Relaxed crystal structures

HgH10C6O2 (P21/c), relaxed in r2SCAN+rVV10:
{"group": "P2_1/c", "cell": {"a": 8.73, "b": 8.93, "c": 9.352, "beta": 101.43}, "sites": [["Hg", "4e", 0.0944, 0.2094, 0.4129], ["H", "4e", 0.0362, 0.6241, 0.8109], ["H", "4e", 0.1719, 0.7604, 0.7633], ["H", "4e", 0.2125, 0.533, 0.0656], ["H", "4e", 0.2403, 0.5481, 0.4417], ["H", "4e", 0.26, 0.7281, 0.5283], ["H", "4e", 0.3474, 0.0483, 0.4624], ["H", "4e", 0.3825, 0.5781, 0.6006], ["H", "4e", 0.4379, 0.1781, 0.0476], ["H", "4e", 0.4237, 0.7006, 0.851], ["H", "4e", 0.5088, 0.6596, 0.2572], ["C", "4e", 0.0897, 0.6705, 0.7247], ["C", "4e", 0.1517, 0.5572, 0.6393], ["C", "4e", 0.2636, 0.6075, 0.5457], ["C", "4e", 0.2697, 0.0687, 0.5386], ["C", "4e", 0.344, 0.1516, 0.6691], ["C", "4e", 0.4686, 0.2375, 0.1513], ["O", "4e", 0.1162, 0.0768, 0.1419], ["O", "4e", 0.3087, 0.1318, 0.7891]]}

C6H9AsO6 (R3c), relaxed in r2SCAN+rVV10:
{"group": "R3c", "cell": {"a": 12.818, "c": 9.26}, "sites": [["C", "18b", -0.0016, 0.4506, 0], ["C", "18b", 0.1047, 0.2263, 0.4089], ["H", "18b", 0.0082, 0.4687, 0.884], ["H", "18b", -0.006, 0.3639, 0.0153], ["H", "18b", 0.1975, 0.415, 0.3745], ["As", "6a", 0, 0, 0.4827], ["O", "18b", 0.0104, 0.1226, 0.3658], ["O", "18b", 0.0549, 0.2254, 0.0042]]}

C6H9AsO6 (R3c), relaxed in r2SCAN:
{"group": "R3c", "cell": {"a": 13.11, "c": 9.608}, "sites": [["C", "18b", 0.0057, 0.455, 0], ["C", "18b", 0.103, 0.2225, 0.4083], ["H", "18b", 0.0161, 0.474, 0.8886], ["H", "18b", 0.0017, 0.3703, 0.0137], ["H", "18b", 0.1923, 0.4067, 0.3722], ["As", "6a", 0, 0, 0.4784], ["O", "18b", 0.0113, 0.1205, 0.3667], ["O", "18b", 0.0559, 0.2234, 0.0009]]}

Nd2(C4H4O4)2(C2O4)·2H2O (P-1), relaxed in r2SCAN+rVV10:
{"group": "P-1", "cell": {"a": 6.852, "b": 7.363, "c": 7.971, "alpha": 102.09, "beta": 104.39, "gamma": 100.54}, "sites": [["Nd", "2i", 0.0382, 0.1006, 0.282], ["H", "2i", 0.2017, 0.4784, 0.0433], ["H", "2i", 0.3302, 0.6504, 0.9571], ["H", "2i", 0.3817, 0.1438, 0.1047], ["H", "2i", 0.4439, 0.6679, 0.3595], ["H", "2i", 0.4501, 0.4671, 0.782], ["H", "2i", 0.5278, 0.2181, 0.302], ["C", "2i", 0.1187, 0.5384, 0.5225], ["C", "2i", 0.152, 0.7535, 0.1219], ["C", "2i", 0.2918, 0.6271, 0.0769], ["C", "2i", 0.3427, 0.1735, 0.7431], ["C", "2i", 0.484, 0.6577, 0.2345], ["O", "2i", 0.0564, 0.8248, 1.0023], ["O", "2i", 0.1308, 0.789, 0.2759], ["O", "2i", 0.1981, 0.6996, 0.6362], ["O", "2i", 0.2062, 0.0999, 0.5904], ["O", "2i", 0.2135, 0.4356, 0.4457], ["O", "2i", 0.3231, 0.1079, 0.8737], ["O", "2i", 0.3816, 0.1627, 0.23]]}

LiH9C5O2 (P21/c), relaxed in r2SCAN+rVV10:
{"group": "P2_1/c", "cell": {"a": 14.183, "b": 4.891, "c": 8.311, "beta": 96.84}, "sites": [["Li", "4e", 0.0036, 0.0998, 0.1459], ["H", "4e", 0.1488, 0.155, 0.4063], ["H", "4e", 0.214, 0.196, 0.5954], ["H", "4e", 0.2235, 0.7015, 0.3696], ["H", "4e", 0.2825, 0.7142, 0.566], ["H", "4e", 0.3143, 0.1056, 0.291], ["H", "4e", 0.3686, 0.1415, 0.4902], ["H", "4e", 0.3898, 0.6336, 0.2803], ["H", "4e", 0.4481, 0.6898, 0.4769], ["H", "4e", 0.4754, 0.6034, 0.8144], ["C", "4e", 0.1027, 0.5948, 0.0889], ["C", "4e", 0.182, 0.0401, 0.5118], ["C", "4e", 0.2563, 0.6573, 0.9621], ["C", "4e", 0.3397, 0.5106, 0.9006], ["C", "4e", 0.4178, 0.7077, 0.8657], ["O", "4e", 0.0585, 0.047, 0.6833], ["O", "4e", 0.083, 0.6587, 0.5561]]}

ZnH6C5O4 (P2/c), relaxed in r2SCAN+rVV10:
{"group": "P2/c", "cell": {"a": 13.613, "b": 4.729, "c": 9.09, "beta": 89.23}, "sites": [["Zn", "4g", 0.2471, 0.0186, 0.5032], ["H", "4g", 0.03, 0.2404, 0.4075], ["H", "4g", 0.0413, 0.2873, 0.6759], ["H", "4g", 0.1136, 0.2521, 0.2622], ["H", "4g", 0.3769, 0.4472, 0.6037], ["H", "4g", 0.4568, 0.1593, 0.5931], ["H", "4g", 0.4637, 0.3818, 0.3308], ["C", "2e", 0, 0.573, 0.25], ["C", "2f", 0.5, 0.5192, 0.25], ["C", "4g", 0.0703, 0.388, 0.3361], ["C", "4g", 0.1419, 0.4549, 0.9301], ["C", "4g", 0.3534, 0.1411, 0.7675], ["C", "4g", 0.4226, 0.3079, 0.6706], ["O", "4g", 0.1302, 0.1915, 0.9476], ["O", "4g", 0.2126, 0.4175, 0.4903], ["O", "4g", 0.2832, -0.0034, 0.2108], ["O", "4g", 0.3646, 0.1396, 0.9053]]}

NaH8BC4O4 (C2/c), relaxed in r2SCAN+rVV10:
{"group": "C2/c", "cell": {"a": 7.892, "b": 14.244, "c": 5.694, "beta": 104.48}, "sites": [["Na", "4e", 0, 0.0821, 0.25], ["H", "8f", 0.1009, 0.4041, 0.9444], ["H", "8f", 0.1439, 0.3209, 0.4002], ["H", "8f", 0.1512, 0.4722, 0.215], ["H", "8f", 0.1975, 0.2621, 0.1554], ["B", "4e", 0, 0.8806, 0.25], ["C", "8f", 0.1964, 0.4145, 0.1186], ["C", "8f", 0.2254, 0.3247, 0.2712], ["O", "8f", 0.0954, 0.1719, 0.603], ["O", "8f", 0.1366, 0.0633, 0.9192]]}
